Relaxed crystal structures

Tl2O3 (R-3c), relaxed in HSE06:
{"group": "R-3c", "cell": {"a": 5.735, "c": 14.939}, "sites": [["Tl", "12c", 0, 0, 0.1394], ["O", "18e", 0.2945, 0, 0.25]]}
